Relaxed structures from a DFT study of BBB adsorbed on Si-terminated NiSi2(111)

They can include metastable forms and reference structures, such as a clean host or a free molecule. Learned potentials proposed many of the starting structures, and made any amorphous part.

A slab (B3Ni36Si72), relaxed in rev-vdW-DF2 with the first 54 atoms held:
111
Lattice="11.5344 0 0 -5.7672 9.9891 0 0 0 25" pbc="T T F"
Si 0 2.22 6
Si 3.845 2.22 6
Si 7.69 2.22 6
Si -1.922 5.55 6
Si 1.922 5.55 6
Si 5.767 5.55 6
Si -3.845 8.879 6
Si 0 8.879 6
Si 3.845 8.879 6
Ni 1.922 1.11 6.785
Ni 5.767 1.11 6.785
Ni 9.612 1.11 6.785
Ni 0 4.44 6.785
Ni 3.845 4.44 6.785
Ni 7.69 4.44 6.785
Ni -1.922 7.769 6.785
Ni 1.922 7.769 6.785
Ni 5.767 7.769 6.785
Si 0 0 7.57
Si 3.845 0 7.57
Si 7.69 0 7.57
Si -1.922 3.33 7.57
Si 1.922 3.33 7.57
Si 5.767 3.33 7.57
Si -3.845 6.659 7.57
Si 0 6.659 7.57
Si 3.845 6.659 7.57
Si 1.922 1.11 9.139
Si 5.767 1.11 9.139
Si 9.612 1.11 9.139
Si 0 4.44 9.139
Si 3.845 4.44 9.139
Si 7.69 4.44 9.139
Si -1.922 7.769 9.139
Si 1.922 7.769 9.139
Si 5.767 7.769 9.139
Ni 0 0 9.924
Ni 3.845 0 9.924
Ni 7.69 0 9.924
Ni -1.922 3.33 9.924
Ni 1.922 3.33 9.924
Ni 5.767 3.33 9.924
Ni -3.845 6.659 9.924
Ni 0 6.659 9.924
Ni 3.845 6.659 9.924
Si 0 2.22 10.709
Si 3.845 2.22 10.709
Si 7.69 2.22 10.709
Si -1.922 5.55 10.709
Si 1.922 5.55 10.709
Si 5.767 5.55 10.709
Si -3.845 8.879 10.709
Si 0 8.879 10.709
Si 3.845 8.879 10.709
Si 3.875 0 12.264
Si -1.892 3.303 12.282
Si 1.957 3.293 12.275
Si 5.8 3.331 12.282
Si -3.807 6.64 12.281
Si 0.022 6.622 12.28
Si 3.867 6.634 12.282
Si -5.742 9.968 12.276
Si 1.937 9.987 12.268
Ni -3.795 8.875 13.035
Ni 0.014 8.862 13.036
Ni 3.845 8.868 13.029
Ni 0.036 2.185 13.055
Ni 3.897 2.207 13.079
Ni 7.713 2.207 13.073
Ni -1.89 5.513 13.069
Ni 1.951 5.501 13.055
Ni 5.801 5.553 13.08
Si -1.892 7.743 13.85
Si 1.924 7.733 13.799
Si 5.796 7.79 13.826
Si 1.965 1.093 13.89
Si 5.807 1.079 13.895
Si 9.645 1.093 13.879
Si 0.033 4.375 13.887
Si 3.889 4.428 13.886
Si 7.711 4.426 13.887
Si 1.942 5.477 15.434
Si -3.773 8.847 15.405
Si 0.016 8.833 15.414
Si 3.81 8.823 15.374
Si 0.055 2.11 15.493
Si 3.923 2.201 15.472
Si 7.726 2.192 15.472
Si -1.853 5.479 15.453
Si 5.813 5.582 15.493
Ni -1.892 7.695 16.144
Ni 1.904 7.694 16.07
Ni 5.787 7.851 16.068
Ni 9.596 1.046 16.184
Ni 2.044 1.067 16.203
Ni 5.837 1.056 16.206
Ni 0.048 4.356 16.182
Ni 3.905 4.433 16.194
Ni 7.734 4.43 16.192
Si -1.89 3.275 16.903
Si 1.984 3.292 16.902
Si 5.82 3.299 16.925
Si 0.025 6.598 16.881
Si -1.837 9.9 16.913
Si -3.794 6.646 17.049
Si 3.817 6.68 17.005
Si 2.013 9.851 16.982
B 4.537 9.533 17.376
Si -5.005 9.662 17.642
B 4.919 8.041 18.057
B 6.54 7.718 18.169

A slab (B3Ni36Si72), relaxed in rev-vdW-DF2 with the first 54 atoms held:
111
Lattice="11.5344 0 0 -5.7672 9.9891 0 0 0 25" pbc="T T F"
Si 0 2.22 6
Si 3.845 2.22 6
Si 7.69 2.22 6
Si -1.922 5.55 6
Si 1.922 5.55 6
Si 5.767 5.55 6
Si -3.845 8.879 6
Si 0 8.879 6
Si 3.845 8.879 6
Ni 1.922 1.11 6.785
Ni 5.767 1.11 6.785
Ni 9.612 1.11 6.785
Ni 0 4.44 6.785
Ni 3.845 4.44 6.785
Ni 7.69 4.44 6.785
Ni -1.922 7.769 6.785
Ni 1.922 7.769 6.785
Ni 5.767 7.769 6.785
Si 0 0 7.57
Si 3.845 0 7.57
Si 7.69 0 7.57
Si -1.922 3.33 7.57
Si 1.922 3.33 7.57
Si 5.767 3.33 7.57
Si -3.845 6.659 7.57
Si 0 6.659 7.57
Si 3.845 6.659 7.57
Si 1.922 1.11 9.139
Si 5.767 1.11 9.139
Si 9.612 1.11 9.139
Si 0 4.44 9.139
Si 3.845 4.44 9.139
Si 7.69 4.44 9.139
Si -1.922 7.769 9.139
Si 1.922 7.769 9.139
Si 5.767 7.769 9.139
Ni 0 0 9.924
Ni 3.845 0 9.924
Ni 7.69 0 9.924
Ni -1.922 3.33 9.924
Ni 1.922 3.33 9.924
Ni 5.767 3.33 9.924
Ni -3.845 6.659 9.924
Ni 0 6.659 9.924
Ni 3.845 6.659 9.924
Si 0 2.22 10.709
Si 3.845 2.22 10.709
Si 7.69 2.22 10.709
Si -1.922 5.55 10.709
Si 1.922 5.55 10.709
Si 5.767 5.55 10.709
Si -3.845 8.879 10.709
Si 0 8.879 10.709
Si 3.845 8.879 10.709
Si -1.861 3.328 12.268
Si 1.947 3.304 12.291
Si 5.796 3.322 12.278
Si 0.042 6.634 12.269
Si 3.852 6.631 12.275
Si -3.817 6.655 12.27
Si -5.74 9.967 12.281
Si -1.898 9.97 12.279
Si 1.959 9.969 12.271
Ni 7.756 2.225 13.011
Ni 5.786 5.546 13.04
Ni 0.042 8.845 13.038
Ni 0.031 2.19 13.099
Ni 3.883 2.203 13.065
Ni 1.939 5.513 13.112
Ni -1.879 5.551 13.059
Ni 3.866 8.846 13.056
Ni -3.818 8.864 13.063
Si 5.822 1.083 13.775
Si 7.721 4.453 13.802
Si 1.967 1.092 13.888
Si 9.643 1.075 13.866
Si 0.011 4.408 13.919
Si 3.884 4.411 13.887
Si 1.946 7.739 13.893
Si -1.885 7.766 13.87
Si 5.794 7.75 13.857
Si 7.763 2.283 15.331
Si 5.788 5.543 15.419
Si -1.877 5.59 15.44
Si -3.844 8.839 15.444
Si 0.031 8.83 15.408
Si 3.866 8.819 15.433
Si 0.022 2.175 15.513
Si 3.919 2.172 15.461
Si 1.938 5.473 15.511
Ni 5.925 1.077 16.005
Ni 7.734 4.48 16.08
Ni 9.615 1.035 16.191
Ni 1.995 1.065 16.199
Ni -0.017 4.385 16.247
Ni 3.895 4.376 16.199
Ni 1.937 7.697 16.224
Ni 5.772 7.736 16.165
Ni -1.894 7.806 16.192
Si 3.887 6.595 16.924
Si -3.813 6.654 16.909
Si -5.69 9.932 16.933
Si 3.93 0.001 17.041
Si 1.958 3.279 16.961
Si 5.871 3.301 16.988
Si 9.551 3.305 17.044
Si -0.017 6.628 16.95
Si 1.949 9.854 17.036
B 8.394 1.747 17.68
B 5.414 0.802 18.055
B 6.754 1.626 18.052

A slab (B3Ni36Si72), relaxed in rev-vdW-DF2 with the first 54 atoms held:
111
Lattice="11.5344 0 0 -5.7672 9.9891 0 0 0 25" pbc="T T F"
Si 0 2.22 6
Si 3.845 2.22 6
Si 7.69 2.22 6
Si -1.922 5.55 6
Si 1.922 5.55 6
Si 5.767 5.55 6
Si -3.845 8.879 6
Si 0 8.879 6
Si 3.845 8.879 6
Ni 1.922 1.11 6.785
Ni 5.767 1.11 6.785
Ni 9.612 1.11 6.785
Ni 0 4.44 6.785
Ni 3.845 4.44 6.785
Ni 7.69 4.44 6.785
Ni -1.922 7.769 6.785
Ni 1.922 7.769 6.785
Ni 5.767 7.769 6.785
Si 0 0 7.57
Si 3.845 0 7.57
Si 7.69 0 7.57
Si -1.922 3.33 7.57
Si 1.922 3.33 7.57
Si 5.767 3.33 7.57
Si -3.845 6.659 7.57
Si 0 6.659 7.57
Si 3.845 6.659 7.57
Si 1.922 1.11 9.139
Si 5.767 1.11 9.139
Si 9.612 1.11 9.139
Si 0 4.44 9.139
Si 3.845 4.44 9.139
Si 7.69 4.44 9.139
Si -1.922 7.769 9.139
Si 1.922 7.769 9.139
Si 5.767 7.769 9.139
Ni 0 0 9.924
Ni 3.845 0 9.924
Ni 7.69 0 9.924
Ni -1.922 3.33 9.924
Ni 1.922 3.33 9.924
Ni 5.767 3.33 9.924
Ni -3.845 6.659 9.924
Ni 0 6.659 9.924
Ni 3.845 6.659 9.924
Si 0 2.22 10.709
Si 3.845 2.22 10.709
Si 7.69 2.22 10.709
Si -1.922 5.55 10.709
Si 1.922 5.55 10.709
Si 5.767 5.55 10.709
Si -3.845 8.879 10.709
Si 0 8.879 10.709
Si 3.845 8.879 10.709
Si -1.889 3.315 12.283
Si 1.977 3.302 12.277
Si 5.807 3.32 12.278
Si -3.802 6.649 12.276
Si 0.026 6.627 12.272
Si 3.863 6.649 12.274
Si -5.739 9.981 12.275
Si -1.876 9.972 12.271
Si 1.914 9.982 12.271
Ni 1.96 5.518 13.049
Ni -3.795 8.881 13.041
Ni 3.832 8.889 13.016
Ni 0.05 2.205 13.059
Ni 3.913 2.189 13.086
Ni 7.72 2.205 13.078
Ni -1.892 5.53 13.069
Ni 5.796 5.55 13.05
Ni 0.015 8.835 13.095
Si 9.65 1.106 13.845
Si 5.797 7.788 13.765
Si 1.986 1.094 13.869
Si 5.828 1.062 13.914
Si 0.04 4.433 13.859
Si 3.892 4.42 13.857
Si 7.713 4.429 13.862
Si -1.912 7.735 13.915
Si 1.945 7.723 13.856
Si 0.097 2.212 15.422
Si 1.984 5.485 15.437
Si 5.818 5.579 15.418
Si 3.792 8.847 15.354
Si -3.76 8.856 15.427
Si 3.985 2.179 15.474
Si 7.747 2.19 15.484
Si -1.857 5.498 15.461
Si 0.002 8.767 15.488
Ni 5.762 7.904 15.985
Ni 5.884 1.003 16.239
Ni 2.064 1.108 16.186
Ni 9.706 1.115 16.166
Ni 0.072 4.388 16.169
Ni 3.944 4.404 16.152
Ni 7.712 4.44 16.165
Ni 1.97 7.675 16.171
Ni -1.954 7.673 16.263
Si 0.166 0.11 16.916
Si 2.019 3.327 16.898
Si 5.84 3.279 16.944
Si -1.887 3.37 16.91
Si -1.839 9.917 16.95
Si 0.04 6.598 16.95
Si 4.016 6.617 17.049
Si 2.035 9.88 17.036
Si 7.535 6.61 17.098
B 3.976 9.762 17.685
B 5.879 7.256 18.047
B 5.042 8.588 18.096

A slab (B3Ni36Si72), relaxed in rev-vdW-DF2 with the first 54 atoms held:
111
Lattice="11.5344 0 0 -5.7672 9.9891 0 0 0 25" pbc="T T F"
Si 0 2.22 6
Si 3.845 2.22 6
Si 7.69 2.22 6
Si -1.922 5.55 6
Si 1.922 5.55 6
Si 5.767 5.55 6
Si -3.845 8.879 6
Si 0 8.879 6
Si 3.845 8.879 6
Ni 1.922 1.11 6.785
Ni 5.767 1.11 6.785
Ni 9.612 1.11 6.785
Ni 0 4.44 6.785
Ni 3.845 4.44 6.785
Ni 7.69 4.44 6.785
Ni -1.922 7.769 6.785
Ni 1.922 7.769 6.785
Ni 5.767 7.769 6.785
Si 0 0 7.57
Si 3.845 0 7.57
Si 7.69 0 7.57
Si -1.922 3.33 7.57
Si 1.922 3.33 7.57
Si 5.767 3.33 7.57
Si -3.845 6.659 7.57
Si 0 6.659 7.57
Si 3.845 6.659 7.57
Si 1.922 1.11 9.139
Si 5.767 1.11 9.139
Si 9.612 1.11 9.139
Si 0 4.44 9.139
Si 3.845 4.44 9.139
Si 7.69 4.44 9.139
Si -1.922 7.769 9.139
Si 1.922 7.769 9.139
Si 5.767 7.769 9.139
Ni 0 0 9.924
Ni 3.845 0 9.924
Ni 7.69 0 9.924
Ni -1.922 3.33 9.924
Ni 1.922 3.33 9.924
Ni 5.767 3.33 9.924
Ni -3.845 6.659 9.924
Ni 0 6.659 9.924
Ni 3.845 6.659 9.924
Si 0 2.22 10.709
Si 3.845 2.22 10.709
Si 7.69 2.22 10.709
Si -1.922 5.55 10.709
Si 1.922 5.55 10.709
Si 5.767 5.55 10.709
Si -3.845 8.879 10.709
Si 0 8.879 10.709
Si 3.845 8.879 10.709
Si 0.033 0.002 12.282
Si -1.9 3.304 12.282
Si 1.959 3.311 12.281
Si 5.789 3.293 12.28
Si 0.025 6.639 12.276
Si -3.831 6.658 12.268
Si 3.874 6.659 12.264
Si -1.892 9.964 12.282
Si 1.957 9.953 12.275
Ni -1.922 5.539 13.028
Ni 1.971 5.546 13.035
Ni 5.781 5.533 13.036
Ni 0.033 2.224 13.08
Ni 3.877 2.185 13.069
Ni 7.718 2.172 13.055
Ni 0.036 8.846 13.055
Ni -3.822 8.868 13.073
Ni 3.898 8.866 13.08
Si 7.691 4.403 13.798
Si 0.027 4.46 13.826
Si 5.799 1.047 13.887
Si 1.943 1.097 13.887
Si 9.656 1.099 13.886
Si 3.874 4.415 13.85
Si 5.808 7.739 13.897
Si -1.89 7.753 13.878
Si 1.965 7.753 13.89
Si 7.709 2.148 15.434
Si -1.96 5.495 15.371
Si 1.991 5.518 15.406
Si 5.781 5.504 15.415
Si 3.913 2.151 15.453
Si 0.044 2.253 15.492
Si 0.055 8.772 15.493
Si -3.809 8.853 15.472
Si 3.923 8.86 15.473
Ni 3.872 4.367 16.145
Ni 7.67 4.364 16.07
Ni 0.017 4.522 16.067
Ni 5.814 1.028 16.182
Ni 1.965 1.102 16.192
Ni 9.672 1.103 16.195
Ni -1.939 7.709 16.182
Ni 2.043 7.728 16.204
Ni 5.838 7.715 16.208
Si 5.791 3.27 16.881
Si 3.93 6.572 16.914
Si -1.891 9.937 16.902
Si -5.715 9.959 16.926
Si 1.983 9.954 16.902
Si 1.97 3.32 17.049
Si 9.582 3.351 17.005
Si -3.749 6.521 16.986
B -1.239 6.208 17.379
Si 0.756 6.337 17.642
B -0.851 4.715 18.055
B 0.77 4.394 18.169

A slab (B3Ni36Si72), relaxed in rev-vdW-DF2 with the first 54 atoms held:
111
Lattice="11.5344 0 0 -5.7672 9.9891 0 0 0 25" pbc="T T F"
Si 0 2.22 6
Si 3.845 2.22 6
Si 7.69 2.22 6
Si -1.922 5.55 6
Si 1.922 5.55 6
Si 5.767 5.55 6
Si -3.845 8.879 6
Si 0 8.879 6
Si 3.845 8.879 6
Ni 1.922 1.11 6.785
Ni 5.767 1.11 6.785
Ni 9.612 1.11 6.785
Ni 0 4.44 6.785
Ni 3.845 4.44 6.785
Ni 7.69 4.44 6.785
Ni -1.922 7.769 6.785
Ni 1.922 7.769 6.785
Ni 5.767 7.769 6.785
Si 0 0 7.57
Si 3.845 0 7.57
Si 7.69 0 7.57
Si -1.922 3.33 7.57
Si 1.922 3.33 7.57
Si 5.767 3.33 7.57
Si -3.845 6.659 7.57
Si 0 6.659 7.57
Si 3.845 6.659 7.57
Si 1.922 1.11 9.139
Si 5.767 1.11 9.139
Si 9.612 1.11 9.139
Si 0 4.44 9.139
Si 3.845 4.44 9.139
Si 7.69 4.44 9.139
Si -1.922 7.769 9.139
Si 1.922 7.769 9.139
Si 5.767 7.769 9.139
Ni 0 0 9.924
Ni 3.845 0 9.924
Ni 7.69 0 9.924
Ni -1.922 3.33 9.924
Ni 1.922 3.33 9.924
Ni 5.767 3.33 9.924
Ni -3.845 6.659 9.924
Ni 0 6.659 9.924
Ni 3.845 6.659 9.924
Si 0 2.22 10.709
Si 3.845 2.22 10.709
Si 7.69 2.22 10.709
Si -1.922 5.55 10.709
Si 1.922 5.55 10.709
Si 5.767 5.55 10.709
Si -3.845 8.879 10.709
Si 0 8.879 10.709
Si 3.845 8.879 10.709
Si -1.894 3.3 12.279
Si 1.925 3.34 12.271
Si 5.785 3.32 12.274
Si -3.794 6.627 12.277
Si 0.037 6.628 12.271
Si 3.885 6.653 12.272
Si -5.738 9.968 12.283
Si -1.902 9.968 12.275
Si 1.953 9.958 12.276
Ni 3.83 2.227 13.016
Ni 5.813 5.533 13.048
Ni 0.023 8.835 13.041
Ni 0.029 2.201 13.079
Ni 7.704 2.195 13.05
Ni -1.862 5.506 13.087
Ni 1.968 5.559 13.095
Ni -3.807 8.843 13.059
Ni 3.878 8.863 13.069
Si 1.945 1.079 13.845
Si 5.767 1.075 13.764
Si 9.633 1.095 13.862
Si 0.071 4.411 13.914
Si 3.895 4.443 13.855
Si 7.729 4.409 13.858
Si -1.877 7.723 13.87
Si 5.793 7.738 13.859
Si 1.957 7.777 13.913
Si 7.69 2.162 15.419
Si 3.847 2.281 15.353
Si 5.853 5.529 15.437
Si -3.79 8.8 15.422
Si 0.063 8.816 15.426
Si 0.054 2.185 15.485
Si -1.819 5.449 15.476
Si 2.019 5.603 15.487
Si 3.922 8.848 15.461
Ni 5.65 1.046 15.984
Ni 1.967 1.027 16.166
Ni 9.623 1.09 16.166
Ni 0.149 4.392 16.24
Ni 3.948 4.446 16.169
Ni 7.768 4.371 16.154
Ni -1.85 7.649 16.187
Ni 5.848 7.733 16.169
Ni 1.99 7.844 16.261
Si -1.843 3.292 16.945
Si -3.795 6.578 16.898
Si 3.918 6.655 16.95
Si -1.933 9.793 16.917
Si 5.75 9.939 16.911
Si 5.883 3.201 17.046
Si 2.071 3.288 17.036
Si 0.105 6.624 16.95
Si 7.657 0.154 17.095
B 3.145 1.668 17.687
B 6.268 1.261 18.046
B 4.697 1.333 18.098
